Relaxed surfaces of Ca3MgO4 (Cmmm)

Miller indices refer to the conventional cell with roughly a = 6.7 Å, b = 9.4 Å, c = 3.3 Å. A slab's termination, or an adsorbate's site, needn't be the most stable one. Unless it was free, the lattice is the bulk crystal's, which may come from another functional.

A (010) slab (9 Ca, 3 Mg and 12 O atoms), relaxed in r2SCAN with the first 8 atoms held:
24
Lattice="3.3015 0 0 0 6.6024 0 0 0 26.7537" pbc="T T F"
Ca 1.651 1.651 12.247
O 0 3.301 12.175
Ca 1.651 4.952 12.247
O 0 0 12.319
Mg 0 0 14.579
O 1.651 1.557 14.579
Ca 0 3.301 14.579
O 1.651 5.045 14.579
O 0 0 7.609
Ca 1.651 1.674 7.609
Ca 1.651 4.929 7.609
O 0 3.301 7.73
Ca 0 0 9.922
O 1.651 1.748 9.904
Mg 0 3.301 9.907
O 1.651 4.854 9.904
O 0 0 16.883
Ca 1.651 1.632 16.92
Ca 1.651 4.97 16.92
O 0 3.301 16.959
Mg 0 3.301 19.074
O 1.651 1.763 19.235
O 1.651 4.839 19.235
Ca 0 0 19.324

A (201) slab (15 Ca, 5 Mg and 20 O atoms), relaxed in r2SCAN:
40
Lattice="6.5998 0 0 0.0059 6.5998 0 0 0 24.4896" pbc="T T F"
Ca 4.949 1.647 7.531
Ca 1.651 4.947 7.531
Ca 1.671 1.669 7.6
O 6.522 3.375 7.565
O 3.381 6.519 7.565
O 6.593 6.587 7.647
O 3.355 3.352 7.766
Mg 4.891 4.887 7.826
Ca 0.012 0.012 9.924
Ca 3.293 0.005 9.905
O 4.902 1.695 9.887
Ca 0.008 3.293 9.905
Mg 3.28 3.277 9.92
O 1.699 4.9 9.887
O 4.908 4.904 9.894
O 1.705 1.704 9.958
O 3.241 0.058 12.245
Mg 1.651 1.65 12.245
Ca 4.951 1.65 12.245
O 0.061 3.241 12.245
O 3.244 3.242 12.156
Ca 1.654 4.95 12.245
Ca 4.954 4.95 12.245
O 0.058 0.058 12.333
O 1.597 1.596 14.531
Mg 0.023 0.023 14.57
Ca 3.294 0.006 14.584
O 5 1.604 14.603
Ca 0.009 3.294 14.584
Ca 3.291 3.288 14.566
O 1.609 4.999 14.603
O 5 4.996 14.596
Mg 5.017 5.012 16.664
O 6.553 6.547 16.724
O 3.316 3.313 16.842
Ca 1.632 1.63 16.89
O 6.527 3.381 16.925
O 3.386 6.524 16.925
Ca 4.953 1.653 16.959
Ca 1.657 4.952 16.959
